Relaxed structures from a DFT study of gaseous CClBr3; name: tribromochloromethane

They can include metastable forms and fragments. An ion may have rearranged or come apart. Learned potentials proposed many of the starting structures.

The neutral form of CClBr3 (3 Br, 1 C and 1 Cl atoms, singlet), relaxed in ωB97X-D3(BJ):
5
pbc="F F F"
C 0.009 -0.036 0
Cl 0.43 -1.737 -0.036
Br 0.047 0.678 -1.786
Br 1.271 0.919 1.094
Br -1.758 0.177 0.728

The cation of CClBr3 (3 Br, 1 C and 1 Cl atoms, charge +1, doublet), relaxed in ωB97X-D3(BJ):
5
pbc="F F F"
C 0.133 -0.102 0.078
Cl 0.46 -1.772 0.014
Br -0.181 0.681 -1.693
Br 1.333 0.9 1.113
Br -1.744 0.293 0.488

The anion of CClBr3 (3 Br, 1 C and 1 Cl atoms, charge -1, doublet), relaxed in ωB97X-D3(BJ):
5
pbc="F F F"
C -0.063 -0.156 -0.082
Cl 1.026 -1.516 -0.154
Br -0.534 0.449 -1.84
Br 1.205 1.802 1.141
Br -1.634 -0.579 0.935
